Relaxed structures from a DFT study of Si on Al's site at the 1/2⟨110⟩ edge dislocation in Al (Fm-3m)

They can include metastable forms and reference structures, such as a clean host or a free molecule. Learned potentials proposed many of the starting structures, and made any amorphous part.

The defect in the dipole's cell (Al743Si), relaxed in PBEsol with the first 502 atoms held:
744
Lattice="44.2214 0 0 0.0733 27.8419 2.4589 0 0 9.8355" pbc="T T T"
Al 5.705 1.381 0.748
Al 17.616 1.38 0.744
Al 8.663 1.494 0.717
Al 11.652 1.538 0.703
Al 14.649 1.497 0.713
Al 35.269 0.74 0.849
Al 29.39 0.795 0.841
Al 38.201 0.826 0.834
Al 26.454 0.918 0.82
Al 41.128 0.952 0.814
Al 23.516 1.069 0.798
Al 44.054 1.094 0.795
Al 2.763 1.239 0.775
Al 20.571 1.227 0.774
Al 29.549 7.71 0.784
Al 26.724 7.805 0.781
Al 23.913 7.932 0.781
Al 43.688 7.966 0.775
Al 2.254 8.104 0.787
Al 21.132 8.079 0.795
Al 18.395 8.247 0.841
Al 4.997 8.258 0.827
Al 32.329 0.727 0.852
Al 7.69 8.405 0.917
Al 15.707 8.394 0.939
Al 10.361 8.413 1.019
Al 13.035 8.398 1.031
Al 7.086 3.719 1.524
Al 16.238 3.718 1.517
Al 10.112 3.793 1.476
Al 13.195 3.79 1.47
Al 33.798 3.027 1.644
Al 27.994 3.139 1.628
Al 30.898 3.052 1.641
Al 36.697 3.073 1.636
Al 39.597 3.172 1.621
Al 25.085 3.265 1.61
Al 42.499 3.298 1.605
Al 1.188 3.435 1.587
Al 22.164 3.411 1.589
Al 4.118 3.578 1.564
Al 19.221 3.568 1.561
Al 25.406 10.202 1.598
Al 22.637 10.352 1.61
Al 3.505 10.539 1.625
Al 19.889 10.521 1.634
Al 22.864 17.443 1.628
Al 20.097 17.596 1.641
Al 6.101 17.719 1.649
Al 17.312 17.719 1.646
Al 8.904 17.8 1.65
Al 11.71 17.828 1.65
Al 14.514 17.8 1.649
Al 6.241 10.697 1.658
Al 17.155 10.689 1.668
Al 8.977 10.79 1.696
Al 11.7 10.8 1.716
Al 14.421 10.78 1.704
Al 11.655 6.036 2.095
Al 8.524 6.027 2.199
Al 14.783 6.018 2.173
Al 5.454 5.922 2.335
Al 17.883 5.912 2.322
Al 32.364 5.342 2.441
Al 29.497 5.393 2.436
Al 35.23 5.352 2.439
Al 38.097 5.42 2.431
Al 26.625 5.492 2.425
Al 40.967 5.527 2.42
Al 23.745 5.62 2.411
Al 43.842 5.652 2.407
Al 2.512 5.784 2.388
Al 20.845 5.761 2.386
Al 24.095 12.63 2.425
Al 21.346 12.799 2.448
Al 24.37 19.717 2.442
Al 1.468 26.739 2.443
Al 22.008 26.727 2.445
Al 4.394 26.88 2.424
Al 19.069 26.879 2.423
Al 7.321 27.003 2.404
Al 16.133 27.007 2.401
Al 4.802 12.976 2.467
Al 18.598 12.964 2.473
Al 7.563 13.094 2.491
Al 10.326 13.146 2.512
Al 13.083 13.143 2.515
Al 15.841 13.085 2.497
Al 21.592 19.866 2.459
Al 4.633 19.992 2.464
Al 18.784 19.995 2.46
Al 7.463 20.091 2.46
Al 10.297 20.148 2.455
Al 13.13 20.15 2.454
Al 15.961 20.096 2.456
Al 27.911 26.417 2.5
Al 24.955 26.569 2.469
Al 42.76 26.595 2.463
Al 22.045 1.147 3.245
Al 1.297 1.166 3.244
Al 4.233 1.311 3.221
Al 19.095 1.305 3.219
Al 7.181 1.444 3.191
Al 16.135 1.446 3.186
Al 10.153 1.526 3.166
Al 13.155 1.528 3.164
Al 28.135 7.753 3.241
Al 25.316 7.866 3.239
Al 0.865 8.034 3.237
Al 22.517 8.003 3.244
Al 33.799 0.723 3.311
Al 30.859 0.752 3.307
Al 36.736 0.776 3.302
Al 27.922 0.852 3.29
Al 39.665 0.886 3.283
Al 24.986 0.992 3.268
Al 42.591 1.023 3.263
Al 3.632 8.179 3.261
Al 19.757 8.16 3.271
Al 6.349 8.34 3.325
Al 17.047 8.333 3.343
Al 22.78 15.08 3.26
Al 20.027 15.244 3.281
Al 6.145 15.385 3.292
Al 17.263 15.379 3.293
Al 8.927 15.467 3.3
Al 11.709 15.494 3.305
Al 14.488 15.464 3.302
Al 26.151 21.96 3.344
Al 23.22 22.108 3.301
Al 3.112 22.243 3.283
Al 20.329 22.245 3.282
Al 5.983 22.359 3.272
Al 8.851 22.444 3.263
Al 14.583 22.448 3.261
Al 17.453 22.364 3.269
Al 11.717 22.477 3.258
Al 9.027 8.428 3.433
Al 11.697 8.394 3.499
Al 14.37 8.41 3.452
Al 11.652 3.796 3.923
Al 2.65 3.506 4.036
Al 20.697 3.488 4.035
Al 17.735 3.647 4
Al 5.596 3.651 4.005
Al 8.59 3.769 3.958
Al 14.726 3.768 3.95
Al 32.348 3.03 4.102
Al 35.247 3.042 4.1
Al 29.447 3.089 4.094
Al 38.147 3.118 4.088
Al 26.541 3.199 4.078
Al 41.047 3.233 4.072
Al 23.627 3.337 4.059
Al 43.952 3.366 4.055
Al 26.798 10.138 4.054
Al 24.019 10.274 4.062
Al 21.261 10.434 4.079
Al 2.13 10.458 4.072
Al 4.874 10.62 4.099
Al 18.521 10.609 4.109
Al 15.787 10.747 4.146
Al 7.609 10.757 4.136
Al 24.239 17.359 4.075
Al 21.483 17.522 4.095
Al 4.702 17.663 4.107
Al 18.706 17.662 4.103
Al 7.502 17.765 4.108
Al 10.307 17.821 4.109
Al 13.113 17.821 4.108
Al 15.914 17.766 4.107
Al 24.828 24.307 4.126
Al 1.567 24.467 4.101
Al 21.895 24.46 4.102
Al 4.472 24.598 4.084
Al 18.979 24.6 4.082
Al 7.372 24.71 4.068
Al 16.072 24.715 4.065
Al 10.271 24.779 4.057
Al 13.17 24.782 4.056
Al 10.341 10.801 4.169
Al 13.059 10.794 4.173
Al 10.096 6.039 4.586
Al 13.213 6.032 4.57
Al 6.968 5.985 4.738
Al 16.353 5.978 4.715
Al 19.376 5.836 4.822
Al 3.973 5.853 4.828
Al 11.724 27.094 4.846
Al 33.797 5.339 4.899
Al 28.062 5.438 4.89
Al 30.931 5.361 4.898
Al 36.663 5.38 4.894
Al 39.532 5.47 4.885
Al 25.187 5.554 4.878
Al 42.403 5.588 4.873
Al 1.063 5.718 4.858
Al 22.299 5.689 4.859
Al 25.473 12.552 4.875
Al 22.72 12.714 4.894
Al 3.424 12.899 4.914
Al 19.973 12.884 4.919
Al 6.181 13.042 4.938
Al 17.221 13.032 4.944
Al 22.986 19.793 4.912
Al 20.191 19.933 4.919
Al 6.047 20.046 4.921
Al 17.374 20.05 4.917
Al 8.88 20.126 4.916
Al 14.546 20.129 4.914
Al 11.713 20.156 4.913
Al 26.432 26.49 4.943
Al 23.481 26.648 4.915
Al 44.226 26.667 4.911
Al 2.931 26.811 4.892
Al 20.538 26.804 4.893
Al 5.857 26.946 4.872
Al 17.601 26.947 4.871
Al 8.787 27.05 4.854
Al 14.664 27.054 4.852
Al 8.945 13.128 4.961
Al 14.462 13.121 4.967
Al 11.705 13.151 4.976
Al 29.393 26.355 4.975
Al 8.663 1.494 5.635
Al 11.652 1.538 5.621
Al 14.649 1.497 5.631
Al 26.454 0.919 5.738
Al 41.128 0.952 5.732
Al 23.516 1.069 5.716
Al 44.054 1.094 5.713
Al 2.763 1.239 5.692
Al 20.571 1.227 5.692
Al 5.705 1.381 5.666
Al 17.616 1.38 5.662
Al 29.549 7.71 5.702
Al 26.724 7.805 5.698
Al 23.913 7.932 5.698
Al 43.688 7.966 5.693
Al 2.254 8.104 5.704
Al 21.132 8.079 5.712
Al 4.997 8.258 5.745
Al 24.154 14.994 5.707
Al 21.405 15.164 5.73
Al 4.758 15.325 5.746
Al 18.647 15.317 5.747
Al 21.772 22.178 5.749
Al 4.548 22.304 5.736
Al 18.89 22.308 5.734
Al 7.418 22.407 5.726
Al 16.018 22.412 5.723
Al 10.284 22.468 5.719
Al 13.15 22.47 5.718
Al 32.329 0.727 5.77
Al 35.269 0.74 5.767
Al 29.39 0.795 5.759
Al 38.201 0.826 5.752
Al 18.395 8.247 5.759
Al 7.69 8.405 5.835
Al 7.536 15.433 5.756
Al 15.876 15.428 5.757
Al 10.318 15.488 5.762
Al 13.099 15.486 5.763
Al 24.678 22.036 5.776
Al 10.361 8.413 5.937
Al 13.035 8.397 5.948
Al 15.707 8.394 5.856
Al 7.086 3.719 6.442
Al 16.238 3.718 6.435
Al 10.112 3.792 6.393
Al 13.195 3.789 6.388
Al 27.994 3.139 6.546
Al 39.597 3.172 6.539
Al 25.085 3.265 6.528
Al 42.499 3.298 6.522
Al 1.188 3.435 6.505
Al 22.164 3.411 6.507
Al 4.118 3.578 6.481
Al 19.221 3.568 6.479
Al 25.406 10.202 6.516
Al 22.637 10.352 6.528
Al 3.505 10.539 6.543
Al 22.864 17.443 6.545
Al 20.435 24.532 6.55
Al 5.922 24.658 6.534
Al 17.525 24.662 6.532
Al 8.822 24.752 6.52
Al 11.72 24.79 6.514
Al 14.621 24.756 6.518
Al 33.798 3.027 6.561
Al 30.898 3.052 6.558
Al 36.697 3.073 6.554
Al 19.889 10.521 6.552
Al 6.241 10.697 6.576
Al 17.155 10.689 6.586
Al 8.977 10.79 6.614
Al 11.7 10.8 6.634
Al 14.421 10.78 6.622
Al 20.097 17.596 6.559
Al 6.101 17.719 6.567
Al 17.312 17.719 6.564
Al 8.904 17.8 6.567
Al 11.71 17.828 6.567
Al 14.514 17.8 6.566
Al 26.307 24.227 6.601
Al 23.359 24.385 6.572
Al 3.02 24.534 6.551
Al 11.655 6.036 7.013
Al 8.525 6.027 7.116
Al 14.782 6.018 7.09
Al 17.883 5.912 7.24
Al 38.097 5.42 7.349
Al 26.625 5.492 7.343
Al 40.967 5.527 7.338
Al 23.745 5.62 7.328
Al 43.842 5.652 7.325
Al 2.512 5.784 7.306
Al 20.845 5.761 7.304
Al 5.454 5.922 7.253
Al 24.095 12.63 7.343
Al 4.394 26.88 7.342
Al 19.069 26.879 7.341
Al 7.321 27.003 7.321
Al 16.133 27.007 7.319
Al 10.255 27.081 7.307
Al 13.195 27.084 7.307
Al 32.364 5.342 7.358
Al 29.497 5.393 7.354
Al 35.23 5.352 7.356
Al 21.346 12.799 7.365
Al 4.802 12.976 7.385
Al 18.598 12.964 7.391
Al 7.563 13.094 7.408
Al 10.326 13.146 7.43
Al 13.083 13.143 7.433
Al 15.841 13.085 7.415
Al 24.37 19.717 7.36
Al 21.592 19.866 7.376
Al 4.633 19.992 7.382
Al 18.784 19.995 7.377
Al 7.463 20.091 7.377
Al 10.297 20.148 7.373
Al 13.13 20.15 7.372
Al 15.961 20.096 7.374
Al 27.911 26.417 7.418
Al 24.955 26.569 7.387
Al 42.76 26.595 7.38
Al 1.468 26.739 7.361
Al 22.008 26.727 7.363
Al 4.233 1.311 8.139
Al 19.095 1.305 8.136
Al 7.181 1.444 8.108
Al 16.135 1.446 8.104
Al 10.153 1.526 8.083
Al 13.154 1.528 8.081
Al 33.799 0.723 8.229
Al 30.859 0.752 8.224
Al 36.736 0.776 8.219
Al 27.922 0.852 8.207
Al 39.665 0.886 8.2
Al 24.986 0.992 8.185
Al 42.591 1.023 8.18
Al 22.045 1.147 8.163
Al 1.297 1.166 8.161
Al 28.135 7.753 8.158
Al 25.316 7.866 8.156
Al 0.865 8.034 8.155
Al 22.518 8.003 8.161
Al 3.632 8.179 8.178
Al 19.757 8.159 8.188
Al 6.349 8.34 8.242
Al 22.78 15.08 8.178
Al 20.027 15.244 8.198
Al 6.145 15.385 8.21
Al 17.263 15.379 8.211
Al 8.927 15.467 8.218
Al 11.709 15.494 8.223
Al 14.488 15.464 8.22
Al 23.22 22.108 8.219
Al 3.112 22.243 8.201
Al 20.329 22.245 8.2
Al 5.983 22.359 8.19
Al 8.851 22.444 8.18
Al 14.583 22.448 8.178
Al 17.453 22.364 8.187
Al 11.717 22.477 8.176
Al 17.047 8.334 8.26
Al 26.151 21.96 8.262
Al 9.026 8.428 8.35
Al 11.697 8.394 8.416
Al 14.37 8.41 8.369
Al 11.652 3.796 8.841
Al 17.735 3.647 8.917
Al 5.597 3.651 8.922
Al 8.59 3.769 8.875
Al 14.726 3.768 8.867
Al 32.348 3.03 9.02
Al 35.247 3.042 9.017
Al 29.447 3.089 9.011
Al 38.147 3.118 9.005
Al 26.541 3.199 8.996
Al 41.047 3.233 8.989
Al 23.627 3.337 8.976
Al 43.952 3.366 8.972
Al 2.649 3.506 8.953
Al 20.697 3.488 8.953
Al 26.798 10.138 8.971
Al 24.019 10.274 8.979
Al 21.261 10.434 8.996
Al 2.13 10.458 8.99
Al 4.874 10.62 9.017
Al 18.522 10.609 9.026
Al 24.239 17.359 8.993
Al 21.483 17.522 9.012
Al 4.702 17.663 9.024
Al 18.706 17.662 9.021
Al 7.502 17.765 9.025
Al 10.307 17.821 9.026
Al 13.113 17.821 9.025
Al 15.914 17.766 9.024
Al 24.828 24.307 9.044
Al 1.567 24.467 9.018
Al 21.895 24.46 9.019
Al 4.472 24.598 9.001
Al 18.979 24.6 8.999
Al 7.372 24.71 8.985
Al 16.072 24.715 8.983
Al 10.271 24.779 8.975
Al 13.17 24.782 8.974
Al 15.787 10.747 9.063
Al 7.609 10.757 9.053
Al 10.341 10.801 9.086
Al 13.059 10.794 9.09
Al 10.095 6.039 9.503
Al 13.213 6.032 9.488
Al 16.352 5.978 9.631
Al 19.376 5.836 9.739
Al 3.973 5.853 9.745
Al 6.968 5.985 9.654
Al 33.797 5.339 9.816
Al 28.062 5.438 9.807
Al 30.931 5.361 9.815
Al 36.663 5.38 9.811
Al 39.532 5.47 9.802
Al 25.187 5.554 9.795
Al 42.403 5.588 9.79
Al 1.063 5.718 9.775
Al 22.299 5.689 9.777
Al 25.473 12.552 9.792
Al 22.72 12.714 9.812
Al 3.424 12.899 9.832
Al 19.973 12.884 9.837
Al 22.986 19.793 9.829
Al 20.191 19.933 9.836
Al 6.047 20.046 9.838
Al 17.374 20.05 9.834
Al 8.88 20.126 9.833
Al 14.546 20.129 9.831
Al 11.713 20.156 9.83
Al 23.481 26.648 9.833
Al 44.226 26.667 9.828
Al 2.931 26.811 9.81
Al 20.538 26.804 9.81
Al 5.857 26.946 9.79
Al 17.601 26.948 9.788
Al 8.787 27.05 9.771
Al 11.724 27.094 9.764
Al 14.664 27.054 9.77
Al 6.181 13.042 9.855
Al 17.221 13.032 9.861
Al 8.945 13.128 9.878
Al 14.462 13.122 9.884
Al 11.705 13.151 9.893
Al 29.393 26.355 9.893
Al 26.432 26.49 9.86
Al 24.154 14.994 10.624
Al 21.405 15.164 10.648
Al 7.418 22.407 10.643
Al 16.018 22.412 10.64
Al 10.284 22.468 10.636
Al 13.15 22.47 10.635
Al 4.758 15.325 10.664
Al 18.647 15.317 10.664
Al 7.536 15.433 10.673
Al 15.876 15.428 10.674
Al 10.318 15.488 10.68
Al 13.099 15.486 10.681
Al 24.677 22.036 10.693
Al 21.772 22.178 10.667
Al 4.548 22.304 10.654
Al 18.89 22.308 10.651
Al 17.525 24.662 11.449
Al 8.822 24.751 11.437
Al 11.72 24.79 11.431
Al 14.621 24.756 11.435
Al 26.307 24.227 11.519
Al 23.359 24.385 11.489
Al 3.02 24.534 11.468
Al 20.435 24.532 11.468
Al 5.922 24.658 11.452
Al 10.255 27.081 12.225
Al 13.195 27.084 12.224
Al 32.381 7.662 0.786
Al 35.214 7.672 0.784
Al 38.048 7.735 0.779
Al 40.875 7.839 0.775
Al 31.091 17.031 1.531
Al 33.827 17.013 1.519
Si 36.526 17.01 1.543
Al 30.994 10.01 1.591
Al 33.798 9.99 1.59
Al 36.603 10.023 1.59
Al 28.195 10.084 1.593
Al 39.405 10.111 1.592
Al 42.197 10.236 1.594
Al 0.75 10.381 1.605
Al 28.35 17.11 1.566
Al 39.232 17.132 1.587
Al 25.612 17.272 1.602
Al 41.983 17.296 1.618
Al 0.525 17.454 1.637
Al 3.305 17.599 1.646
Al 32.465 19.416 2.203
Al 35.142 19.383 2.227
Al 29.791 19.413 2.288
Al 37.793 19.399 2.329
Al 32.409 12.329 2.393
Al 35.188 12.334 2.395
Al 29.629 12.378 2.399
Al 37.966 12.397 2.402
Al 26.856 12.482 2.409
Al 40.742 12.51 2.411
Al 43.509 12.658 2.426
Al 2.046 12.819 2.445
Al 27.103 19.546 2.39
Al 40.493 19.574 2.42
Al 43.245 19.728 2.456
Al 1.816 19.866 2.465
Al 30.881 26.308 2.529
Al 33.88 26.277 2.537
Al 36.865 26.332 2.52
Al 39.818 26.45 2.488
Al 30.965 7.68 3.244
Al 33.798 7.66 3.244
Al 36.631 7.697 3.241
Al 39.462 7.783 3.236
Al 42.285 7.9 3.233
Al 31.045 14.69 3.186
Al 33.804 14.668 3.179
Al 36.556 14.703 3.194
Al 28.283 14.769 3.21
Al 39.314 14.79 3.221
Al 25.529 14.91 3.235
Al 42.072 14.937 3.245
Al 0.609 15.098 3.266
Al 3.372 15.255 3.281
Al 41.548 21.977 3.324
Al 0.232 22.113 3.297
Al 38.564 21.833 3.401
Al 29.195 21.824 3.463
Al 32.332 21.78 3.595
Al 35.443 21.774 3.559
Al 32.396 9.992 4.049
Al 35.2 10 4.049
Al 38.005 10.063 4.049
Al 32.448 17.022 3.977
Al 35.17 17.019 3.975
Al 29.717 17.058 4.006
Al 37.884 17.07 4.015
Al 26.979 17.185 4.043
Al 29.593 10.04 4.051
Al 40.803 10.169 4.051
Al 43.587 10.306 4.057
Al 40.618 17.215 4.06
Al 43.367 17.376 4.087
Al 1.914 17.528 4.101
Al 39.926 24.178 4.147
Al 42.871 24.326 4.119
Al 30.813 24.039 4.214
Al 33.89 24.018 4.235
Al 27.796 24.149 4.163
Al 36.943 24.053 4.195
Al 31.125 19.406 4.695
Al 33.799 19.419 4.659
Al 36.466 19.389 4.728
Al 28.448 19.463 4.803
Al 39.143 19.492 4.844
Al 31.018 12.346 4.854
Al 33.798 12.323 4.851
Al 28.241 12.423 4.863
Al 36.578 12.361 4.855
Al 39.356 12.446 4.865
Al 42.127 12.582 4.876
Al 0.668 12.738 4.893
Al 25.743 19.634 4.88
Al 41.866 19.655 4.902
Al 0.417 19.798 4.922
Al 3.223 19.931 4.924
Al 41.29 26.521 4.933
Al 32.378 26.283 4.995
Al 35.378 26.294 4.99
Al 38.344 26.385 4.963
Al 32.423 14.671 5.639
Al 35.179 14.675 5.646
Al 32.382 7.663 5.704
Al 35.214 7.672 5.702
Al 38.047 7.736 5.697
Al 40.875 7.839 5.693
Al 29.663 14.72 5.657
Al 37.937 14.734 5.671
Al 26.904 14.833 5.681
Al 40.696 14.859 5.692
Al 43.452 15.017 5.716
Al 1.99 15.178 5.733
Al 1.674 22.179 5.748
Al 27.652 21.885 5.85
Al 40.07 21.909 5.813
Al 43.005 22.047 5.767
Al 37.023 21.795 5.936
Al 30.767 21.791 6.004
Al 33.892 21.778 6.061
Al 31.082 17.031 6.449
Al 33.802 17.016 6.439
Al 30.994 10.01 6.508
Al 33.798 9.989 6.507
Al 36.603 10.024 6.507
Al 28.194 10.084 6.511
Al 39.405 10.111 6.509
Al 42.197 10.235 6.512
Al 0.75 10.38 6.522
Al 36.521 17.033 6.464
Al 28.347 17.11 6.484
Al 39.251 17.135 6.505
Al 25.611 17.272 6.52
Al 41.991 17.296 6.536
Al 0.527 17.454 6.555
Al 3.306 17.599 6.564
Al 29.296 24.082 6.647
Al 38.441 24.111 6.629
Al 41.403 24.254 6.591
Al 0.111 24.397 6.568
Al 32.349 24.022 6.691
Al 35.428 24.025 6.679
Al 32.459 19.42 7.124
Al 35.132 19.397 7.143
Al 29.787 19.413 7.206
Al 32.408 12.327 7.31
Al 35.188 12.333 7.312
Al 29.629 12.378 7.317
Al 37.968 12.395 7.32
Al 26.856 12.482 7.327
Al 40.743 12.509 7.33
Al 43.51 12.657 7.343
Al 37.798 19.423 7.253
Al 27.101 19.546 7.307
Al 40.496 19.576 7.338
Al 2.047 12.819 7.362
Al 43.247 19.728 7.374
Al 1.817 19.866 7.383
Al 30.881 26.308 7.447
Al 36.865 26.331 7.438
Al 39.818 26.45 7.406
Al 33.881 26.277 7.454
Al 31.043 14.688 8.105
Al 33.8 14.666 8.1
Al 36.557 14.697 8.121
Al 28.282 14.769 8.128
Al 39.316 14.791 8.143
Al 30.965 7.68 8.162
Al 33.798 7.66 8.162
Al 36.631 7.698 8.158
Al 39.462 7.783 8.153
Al 42.284 7.901 8.151
Al 25.528 14.91 8.153
Al 42.074 14.936 8.164
Al 0.609 15.098 8.184
Al 3.372 15.254 8.199
Al 41.546 21.978 8.243
Al 0.231 22.113 8.215
Al 38.565 21.843 8.324
Al 29.195 21.825 8.382
Al 32.335 21.782 8.513
Al 35.456 21.771 8.477
Al 32.446 17.017 8.902
Al 35.165 17.016 8.916
Al 29.717 17.058 8.924
Al 29.593 10.041 8.968
Al 32.396 9.992 8.967
Al 35.2 10 8.966
Al 38.005 10.062 8.967
Al 40.802 10.17 8.969
Al 43.587 10.306 8.975
Al 37.879 17.071 8.954
Al 26.979 17.185 8.962
Al 40.618 17.213 8.982
Al 43.366 17.376 9.006
Al 1.914 17.528 9.02
Al 42.871 24.326 9.037
Al 30.812 24.039 9.132
Al 27.795 24.149 9.081
Al 36.942 24.054 9.114
Al 39.927 24.18 9.067
Al 33.893 24.017 9.152
Al 31.127 19.405 9.614
Al 33.802 19.413 9.58
Al 36.464 19.377 9.66
Al 28.449 19.463 9.72
Al 31.018 12.347 9.772
Al 33.799 12.326 9.769
Al 28.241 12.424 9.78
Al 36.578 12.358 9.776
Al 39.355 12.45 9.784
Al 42.128 12.581 9.796
Al 0.668 12.738 9.811
Al 39.139 19.492 9.762
Al 25.744 19.634 9.799
Al 41.864 19.654 9.821
Al 0.417 19.798 9.84
Al 3.223 19.931 9.842
Al 32.38 26.281 9.913
Al 35.377 26.295 9.908
Al 38.344 26.385 9.881
Al 41.291 26.521 9.851
Al 29.664 14.721 10.574
Al 32.425 14.673 10.557
Al 35.183 14.678 10.57
Al 37.929 14.746 10.592
Al 26.905 14.834 10.599
Al 40.692 14.86 10.611
Al 43.45 15.017 10.633
Al 1.989 15.178 10.651
Al 40.071 21.907 10.73
Al 43.005 22.047 10.685
Al 1.674 22.179 10.666
Al 27.652 21.884 10.767
Al 30.77 21.791 10.922
Al 37.018 21.787 10.861
Al 33.889 21.775 10.976
Al 38.44 24.109 11.546
Al 41.403 24.254 11.509
Al 0.111 24.397 11.486
Al 32.349 24.021 11.609
Al 35.426 24.026 11.596
Al 29.296 24.081 11.565
